Relaxed structures: amorphous Zn57Al32Sn11 oxide

A learned potential made each cell by melting and quenching, and DFT then relaxed it at 0 K.

A cell of the glass, with its volume free (Al14O56Sn5Zn25), relaxed in r2SCAN+rVV10:
100
Lattice="10.526 0 0 0 10.526 0 0 0 10.526" pbc="T T T"
Al 9.831 7.199 0.288
Zn 1.326 9.947 0.305
O 10.403 0.887 0.362
Zn 1.729 4.859 0.425
O 7.196 9.905 0.494
Zn 5.149 10.374 0.624
Zn 3.381 1.919 0.673
O 6.552 4.742 0.92
O 0.199 8.45 1.212
O 10.388 3.808 1.343
O 2.631 0.32 1.466
O 3.481 7.885 1.519
Sn 6.95 2.831 1.732
O 9.165 6.225 1.681
O 6.562 7.563 1.667
O 5.062 2.214 1.795
Zn 10.095 1.907 1.972
O 1.823 5.364 2.273
O 8.126 1.375 2.54
Al 10.518 5.258 2.498
Sn 7.241 5.861 2.492
O 5.324 10.083 2.531
Zn 7.35 10.07 2.483
Zn 2.075 7.276 2.652
Sn 4.957 8.12 2.906
Al 10.169 8.534 2.928
O 7.762 4.025 3.11
Zn 2.405 10.167 3.243
Zn 3.565 4.893 3.281
O 5.213 5.997 3.313
Al 4.464 1.783 3.427
O 3.161 3.036 3.436
O 8.55 8.876 3.418
O 0.324 7.017 3.551
O 0.595 9.735 3.768
O 10.458 1.78 3.91
Zn 1.283 3.159 4.065
O 10.299 4.518 4.052
O 3.236 8.141 4.134
O 5.984 2.072 4.293
O 3.603 0.584 4.442
Zn 8.269 2.087 4.371
O 7.777 6.188 4.581
O 5.926 8.473 4.62
Al 10.394 0.336 4.941
Al 8.931 4.873 5.116
O 2.793 5.535 5.109
Zn 7.793 8.255 5.078
Zn 5.865 5.916 5.253
Zn 0.759 6.33 5.335
Zn 4.84 9.833 5.469
O 8.743 0.473 5.598
Al 3.285 7.184 5.662
O 8.054 3.498 5.765
O 1.816 3.127 5.927
O 5.055 4.281 5.894
Zn 2.578 1.265 6.009
Sn 5.845 2.461 6.227
O 0.953 0.208 6.31
Al 3.29 4.131 6.269
O 6.052 0.349 6.53
O 10.008 5.408 6.473
O 4.768 6.961 6.517
O 1.832 7.521 6.588
Al 7.73 0.436 7.05
O 3.979 2.314 7.047
O 7.701 8.264 7.02
O 3.494 9.815 6.956
Zn 0.736 4.074 7.239
O 7.23 2.105 7.706
Zn 8.576 3.551 7.671
Zn 6.014 7.589 7.729
Sn 1.645 9.348 7.657
O 2.611 4.851 7.789
O 10.521 8.334 8.159
Zn 3.927 0.561 8.305
Al 8.848 8.62 8.318
Zn 1.347 6.67 8.483
O 8.537 10.346 8.454
O 10.303 3.152 8.596
O 1.915 0.336 9.022
O 5.307 4.051 9.039
O 8.12 4.79 9.046
Al 3.603 4.422 9.204
Zn 6.173 2.285 9.345
O 2.332 8.223 9.329
O 6.231 6.78 9.434
Zn 0.883 1.886 9.456
Al 6.556 5.112 9.705
O 4.722 1.189 9.849
O 8.494 7.896 9.911
O 0.321 5.974 10.016
O 5.038 8.757 10.031
O 2.531 3.261 10.101
Zn 9.524 4.183 10.183
O 3.436 5.866 10.181
Zn 8.572 0.538 10.292
Al 3.685 7.623 10.285
O 7.727 2.348 10.498
Al 6.744 8.206 10.499

A cell of the glass, with its volume free (Al14O56Sn5Zn25), relaxed in r2SCAN+rVV10:
100
Lattice="10.6768 0 0 0 10.6768 0 0 0 10.6768" pbc="T T T"
O 4.547 4.986 0.08
Zn 10.247 6.135 0.151
Zn 1.078 1.816 0.253
O 9.956 8.037 0.298
Zn 7.787 0.678 0.38
Zn 10.453 9.891 0.461
Zn 6.089 3.47 0.644
O 8.635 5.089 0.844
Zn 4.844 0.584 0.897
O 7.646 2.45 0.956
Al 9.099 3.406 0.998
O 4.291 2.621 1.061
O 6.516 10.152 1.119
Zn 5.297 8.008 1.222
Al 2.042 7.28 1.401
O 0.96 5.917 1.489
O 7.201 7.485 1.489
O 3.694 6.897 1.915
Zn 4.202 5.054 1.972
Al 7.662 5.908 2.052
O 1.374 1.835 2.238
O 10.142 10.234 2.307
O 6.244 4.82 2.387
O 1.823 8.692 2.434
O 4.01 0.482 2.619
O 9.874 3.23 2.573
Zn 0.991 4.424 2.637
Zn 7.073 9.3 2.842
Sn 3.319 2.265 2.948
O 2.897 4.188 3.028
O 5.221 8.636 3.114
Zn 3.456 9.472 3.196
Sn 10.317 1.321 3.378
Al 0.403 9.132 3.351
O 8.513 5.979 3.574
O 8.391 0.883 3.811
Zn 4.465 7.103 3.913
O 5.12 2.805 4.085
Al 6.078 4.329 4.114
Zn 9.336 4.226 4.208
O 10.657 7.736 4.306
Zn 6.869 1.847 4.421
O 8.024 8.694 4.4
O 0.696 10.452 4.507
O 0.553 4.729 4.569
Al 8.99 7.274 4.646
O 7.564 3.77 4.901
O 5.312 5.664 4.89
O 2.457 2.067 4.966
O 10.455 2.322 5.134
Zn 1.252 6.474 5.13
O 3.489 9.73 5.176
O 3.136 6.8 5.289
Zn 8.096 10.316 5.411
O 6.248 0.384 5.479
Al 1.189 3.389 5.623
Sn 2.012 0.204 5.921
Zn 4.166 2.529 6.032
Al 4.103 5.351 6.223
Al 4.922 10.271 6.169
O 9.063 6.521 6.274
O 2.6 4.317 6.401
Zn 8.041 4.881 6.545
O 5.174 3.92 6.788
Zn 3.337 8.055 6.781
O 3.883 0.839 7.023
Zn 9.91 1.751 6.975
O 8.868 0.153 7.062
O 1.144 6.491 7.166
O 5.262 8.888 7.178
O 0.325 3.646 7.266
O 1.149 1.088 7.442
O 4.202 6.452 7.67
Al 10.152 6.824 7.655
O 2.295 9.406 7.682
O 8.063 3.236 7.76
Al 1.512 4.856 7.821
Zn 6.247 7.283 7.918
O 6.912 5.549 8.043
Al 6.364 3.843 8.108
O 10.109 8.497 8.158
Al 8.887 9.752 8.421
Sn 2.7 0.489 8.802
Zn 9.616 3.749 8.812
O 7.435 8.768 8.858
O 10.188 5.622 8.954
Zn 5.598 9.483 9.109
O 2.609 4.742 9.204
Zn 1.094 8.691 9.159
O 5.475 3.085 9.396
Sn 3.718 6.409 9.618
O 2.553 2.245 9.705
O 4.379 0.022 9.801
O 9.086 10.64 9.927
Al 3.808 3.432 10.041
O 5.153 7.737 9.985
O 1.348 10.517 10.188
O 2.211 7.554 10.301
O 10.241 2.929 10.456
Zn 8.079 8.228 10.637

A cell of the glass, with its volume free (Al14O56Sn5Zn25), relaxed in r2SCAN+rVV10:
100
Lattice="10.6634 0 0 0 10.6634 0 0 0 10.6634" pbc="T T T"
Sn 6.996 9.685 0.167
O 1.074 2.658 0.319
Zn 0.688 4.563 0.42
Al 9.677 7.377 0.395
O 8.184 3.688 0.61
O 4.005 2.797 0.681
Zn 3.323 9.511 0.725
Sn 6.579 6.29 0.833
O 2.54 0.536 0.939
O 6.102 8.201 1.122
O 2.414 5.161 1.16
O 9.918 0.645 1.472
O 4.864 5.504 1.547
O 10.454 5.877 1.481
Zn 4.87 1.206 1.603
Sn 8.081 1.942 1.596
O 2.96 7.751 1.714
Al 3.769 4.134 1.788
Zn 1.031 1.284 1.935
O 9.823 8.237 1.963
Zn 9.017 4.746 2.091
Zn 1.44 6.634 2.332
O 7.648 10.324 2.255
Al 9.367 9.87 2.358
O 6.319 2.225 2.491
O 7.566 5.948 2.51
O 9.228 2.997 2.926
O 4.622 10.429 2.963
Zn 4.183 8.337 3.062
O 3.691 3.514 3.403
Zn 6.414 9.818 3.67
O 1.504 1.029 3.813
Zn 5.62 3.421 3.89
Zn 9.964 7.76 3.875
Al 6.954 6.512 4.048
O 5.842 7.871 3.963
O 10.031 9.757 3.983
O 0.984 6.835 4.271
Zn 3.364 0.23 4.402
Zn 2.286 2.853 4.571
Al 9.672 3.151 4.6
O 0.628 3.939 4.58
Al 0.22 0.328 4.839
O 6.122 5.161 4.763
O 8.463 7.04 4.821
O 3.332 8.941 4.819
O 9.69 1.55 5.258
Al 0.956 5.442 5.407
O 6.104 2.662 5.639
O 8.633 4.158 5.581
Zn 2.211 7.758 5.745
O 6.425 9.859 5.68
O 3.243 1.648 5.816
Zn 5.029 8.462 5.788
O 2.513 5.582 6.144
Zn 6.719 1.018 6.185
O 0.61 0.051 6.544
Sn 6.78 4.4 6.527
Al 8.899 6.818 6.503
O 10.431 5.884 6.701
Zn 4.491 2.499 7.039
Al 10 1.235 7.133
O 4.618 7.191 7.123
O 0.364 2.745 7.207
O 9.18 8.375 7.188
Zn 7.706 9.508 7.232
O 8.295 0.697 7.31
Zn 2.235 0.824 7.328
Zn 9.678 4.088 7.27
O 7.458 6.191 7.299
O 4.913 4.355 7.379
Al 3.748 5.674 7.395
O 1.624 7.91 7.524
O 3.566 10.132 7.971
O 5.678 1.299 8.085
O 7.874 3.621 8.155
Zn 6.134 7.253 8.348
Zn 10.525 8.64 8.441
Zn 0.987 6.107 8.475
Al 2.42 8.982 8.658
Zn 7.558 1.811 8.826
O 6.397 9.243 8.764
Al 5.055 10.496 8.811
O 2.374 2.089 8.854
O 10.027 1.445 9.006
Al 0.642 2.685 9.027
O 2.847 5.608 8.958
O 10.628 4.386 9.236
O 1.079 9.897 9.331
Zn 8.605 4.636 9.665
O 5.471 6.212 9.822
O 0.236 7.249 9.83
O 3.439 8.279 9.883
Zn 10.17 10.64 10.21
O 8.279 6.393 10.445
O 8.892 9.081 10.421
O 7.568 0.967 10.555
Al 2.688 1.961 10.573
O 5.061 10.574 10.625
Sn 3.597 6.454 10.657

A cell of the glass, with its volume free (Al14O56Sn5Zn25), relaxed in r2SCAN+rVV10:
100
Lattice="10.6647 0 0 0 10.6647 0 0 0 10.6647" pbc="T T T"
Zn 0.856 10.177 0.056
O 0.095 4.083 0.26
O 9.235 6.369 0.283
O 8.205 3.275 0.365
Zn 1.163 2.409 0.527
Al 4.946 5.855 0.549
Zn 8.997 1.43 0.567
O 4.958 1.858 0.898
Zn 3.841 0.125 1.034
O 0.057 0.96 1.044
Al 4.112 3.416 0.968
O 1.617 6.685 0.959
Al 10.598 7.268 1.104
O 7.457 9.073 1.43
Sn 9.15 4.715 1.565
O 2.586 3.086 1.728
O 5.279 4.493 1.723
O 4.335 7.047 1.71
O 10.427 8.892 1.799
Zn 5.56 8.548 1.861
O 2.411 0.437 2.34
Al 2.673 6.788 2.382
O 8.165 0.956 2.51
Zn 6.118 1.368 2.515
O 7.617 5.541 2.621
O 10.255 6.129 2.579
Sn 8.893 9.768 2.706
O 5.103 10.283 2.651
Zn 1.319 9.69 2.932
O 9.719 3.421 2.98
Al 2.558 1.982 3.095
Al 6.27 4.585 3.187
O 2.326 8.171 3.347
O 6.841 2.942 3.482
Al 8.504 2.334 3.632
O 2.302 5.52 3.648
Zn 0.549 4.478 3.931
Zn 8.796 6.684 3.877
O 10.498 10.348 4.03
O 4.029 1.774 4.079
O 8.224 8.599 4.129
Al 4.576 0.078 4.287
O 1.502 2.623 4.342
O 5.38 5.332 4.521
Zn 1.7 7.299 4.943
O 6.133 0.238 5.12
Zn 0.231 1.295 5.1
Zn 3.539 5.232 5.099
O 9.068 1.828 5.172
O 10.518 7.272 5.163
O 3.531 9.761 5.274
Zn 10.022 9.063 5.412
O 7.908 5.98 5.527
Zn 7.169 9.361 5.649
Zn 2.971 2.475 5.75
O 10.435 4.54 5.796
Al 6.234 6.232 5.802
O 5.813 7.947 5.87
Zn 6.054 1.694 6.299
O 3.169 7.01 6.253
Al 4.197 8.467 6.278
Zn 9.006 3.269 6.426
Zn 9.571 6.174 6.469
O 1.397 1.155 6.729
O 2.977 4.206 6.738
O 8.769 9.768 6.692
O 7.136 3.082 6.873
Zn 2.954 0.039 6.985
O 4.216 1.624 7.025
Zn 1.052 4.281 7.188
O 5.597 5.563 7.333
O 0.898 8.884 7.406
O 4.121 9.378 7.797
Zn 3.718 5.793 7.916
O 10.322 2.965 7.995
Al 6.496 4.217 8.021
O 9.49 7.14 8.116
Al 0.704 1.568 8.303
Sn 9.677 9.235 8.349
Zn 3.726 2.677 8.572
O 1.452 5.556 8.604
O 8.013 4.884 8.664
Sn 1.429 7.511 8.708
O 10.444 0.279 9.061
O 5.466 3.329 9.128
O 3.362 7.324 9.245
O 2.009 2.232 9.338
O 7.914 8.768 9.342
Zn 9.432 3.784 9.472
Sn 7.982 6.726 9.461
Al 3.963 8.992 9.492
O 0.195 8.335 10.051
O 6.197 6.505 10.239
O 7.508 0.702 10.258
Zn 6.516 2.315 10.331
O 2.727 9.925 10.318
O 3.67 4.755 10.507
Zn 1.736 5.061 10.534
O 5.307 9.403 10.536
Al 7.025 9.731 10.51

A cell of the glass, with its volume free (Al14O54Sn4Zn25), relaxed in r2SCAN+rVV10:
97
Lattice="10.4171 0 0 0 10.4171 0 0 0 10.4171" pbc="T T T"
O 8.569 8.799 0.25
O 5.992 0.515 0.389
Al 1.666 3.896 0.366
Zn 2.216 8.702 0.408
O 4.027 7.771 0.593
O 5.933 4.024 0.732
O 3.276 4.631 0.672
Al 1.381 0.823 0.775
Zn 6.811 2.274 0.793
O 1.267 7.067 0.986
Sn 7.496 5.579 1.227
Zn 9.37 2.742 1.542
O 2.787 10.366 1.452
Zn 4.689 0.195 1.745
Zn 10.045 8.001 1.712
Zn 7.5 9.955 1.667
O 0.838 4.048 1.934
O 0.25 1.385 1.992
Sn 4.475 4.443 2.324
O 8.248 4.141 2.401
Sn 4.63 7.511 2.449
O 7.604 1.648 2.478
Zn 1.458 5.883 2.527
O 5.904 6.002 2.479
O 8.643 6.82 2.456
O 5.87 9.059 2.56
O 3.443 2.878 3.025
Zn 1.541 2.582 3.103
O 3.38 5.995 3.137
O 0.803 8.886 3.094
O 8.567 9.668 3.273
Zn 2.471 9.971 3.42
Zn 10.205 0.233 3.586
O 4.494 0.563 3.663
Al 7.348 2.93 3.716
O 5.714 3.619 3.652
Zn 9.134 5.355 3.873
Zn 7.894 7.982 3.978
O 3.756 8.468 4.001
O 1.527 0.993 4.286
Al 4.714 2.214 4.269
O 0.615 5.982 4.345
Al 5.07 9.596 4.596
Zn 7.697 0.274 4.81
Zn 0.628 8.014 4.768
O 8.474 3.722 4.854
O 6.489 1.783 5.001
O 6.655 9.025 5.171
O 8.196 6.504 5.276
Zn 3.367 7.015 5.33
O 9.355 1.14 5.45
O 0.727 3.407 5.716
Zn 2.127 1.971 5.839
O 3.96 2.369 5.83
Al 9.48 2.828 5.944
Al 1.051 5.121 5.867
O 9.651 8.667 5.946
Zn 6.79 5.548 6.097
O 5.025 6.603 6.241
O 1.98 8.227 6.241
O 2.686 5.436 6.349
O 4.504 9.711 6.286
Zn 10.189 10.361 6.742
Zn 5.67 2.415 6.825
Al 9.011 7.243 6.765
Zn 6 8.221 6.892
O 10.309 5.921 7.012
O 5.86 4.308 7.093
O 1.584 0.676 7.297
Al 4.238 5.129 7.253
Sn 2.956 9.605 7.473
O 9.064 3.098 7.639
O 7.541 7.159 7.762
Zn 1.097 7.284 7.837
O 6.584 1.405 8.267
O 3.689 3.63 8.253
O 9.146 0.315 8.402
Al 8.301 1.842 8.632
Zn 2.706 2.06 8.556
O 9.758 7.961 8.575
Zn 9.766 4.62 8.735
O 3.832 0.475 8.815
O 5.597 8.894 8.753
O 4.322 6.088 8.866
O 2.479 8.185 8.858
Al 5.552 0.215 9.095
O 1.138 4.859 9.429
Al 8.173 7.305 9.457
Al 9.69 9.497 9.481
Al 5.127 7.458 9.643
Zn 4.752 4.214 9.671
Zn 2.493 6.239 9.903
O 8.754 5.694 10.038
O 8.486 2.483 10.237
O 1.785 2.234 10.273
O 0.716 9.927 10.293
O 6.626 6.966 10.395

A cell of the glass, with its volume free (Al14O56Sn5Zn25), relaxed in r2SCAN+rVV10:
100
Lattice="10.6183 0 0 0 10.6183 0 0 0 10.6183" pbc="T T T"
Al 0.074 2.543 0.095
O 9.807 0.997 0.25
O 4.164 0.562 0.45
Sn 8.606 7.58 0.529
O 7.001 0.403 0.851
Zn 2.819 1.792 0.936
Al 5.878 6.399 0.874
O 1.436 6.041 1.217
O 8.176 2.962 1.284
O 3.144 3.664 1.339
Zn 2.876 7.443 1.27
Al 8.527 1.209 1.423
O 6.825 7.869 1.483
Zn 1.056 9.525 1.51
O 9.093 5.972 1.615
Al 5.387 0.513 1.661
O 9.913 8.709 1.741
O 0.403 2.864 1.877
O 5.874 5.099 2.083
O 4.566 7.079 2.117
O 1.858 0.55 2.238
Zn 6.516 3.354 2.288
Sn 1.701 4.398 2.505
Zn 10.606 6.813 2.501
O 5.314 1.958 2.59
Zn 9.123 4.237 2.558
O 2.229 8.521 2.843
O 4.966 9.894 2.85
O 9.205 0.829 3.083
Sn 5.876 8.228 3.243
Al 4.638 5.606 3.347
O 0.059 4.935 3.536
Zn 9.202 9.035 3.545
Sn 0.66 1.453 3.567
O 2.854 5.627 3.617
Zn 3.073 10.133 3.6
O 7.794 3.342 3.878
Zn 4.145 2.553 3.98
O 2.176 2.907 3.966
Zn 1.938 7.306 4.299
O 10.4 7.606 4.302
O 7.499 8.57 4.257
O 5.069 4.243 4.451
O 5.142 6.861 4.646
Al 8.515 1.915 4.673
O 3.958 0.792 4.928
O 1.293 10.524 4.909
O 7.241 0.772 5.019
O 10.222 2.208 5.036
Zn 9.981 5.779 5.159
O 8.073 5.67 5.379
Sn 6.814 4.084 5.572
Al 5.572 0.836 5.686
Zn 2.261 3.864 5.672
Zn 7.78 7.475 5.859
Zn 0.41 9.066 6.009
O 1.727 7.656 6.166
Zn 2.495 0.617 6.304
Al 4.623 6.222 6.284
O 5.605 2.459 6.382
O 8.249 2.865 6.411
O 9.136 8.967 6.42
O 0.512 4.981 6.529
O 3.155 5.321 6.458
O 5.733 9.93 6.506
Zn 7.736 10.244 6.533
Zn 10.547 3.067 6.836
O 1.889 2.458 6.974
O 5.848 5.141 7.052
Al 1.756 6.167 7.084
O 4.485 7.46 7.476
O 7.121 7.773 7.699
Al 5.585 8.741 7.733
O 3.099 0.432 8.14
Al 8.134 2.214 8.078
Zn 5.425 3.342 8.108
O 9.865 2 8.305
Zn 9.025 8.392 8.292
O 0.431 9.392 8.289
O 7.525 0.577 8.36
Al 2.602 2.077 8.558
Zn 6.097 6.283 8.678
O 1.694 6.537 8.782
O 3.8 3.255 9.025
O 7.162 3.327 9.001
Zn 10.38 0.336 9.081
Al 1.068 8.108 9.297
O 5.51 9.43 9.352
Zn 3.622 9.988 9.671
O 10.105 7.313 9.755
Al 6.986 10.287 9.794
O 8.302 9.156 9.936
O 1.562 1.963 9.98
O 10.105 4.066 10.112
Zn 0.509 5.606 10.11
O 4.718 6.14 10.176
Zn 8.172 4.326 10.325
O 7.309 6.119 10.277
Zn 3.772 4.558 10.4
O 2.134 8.793 10.544
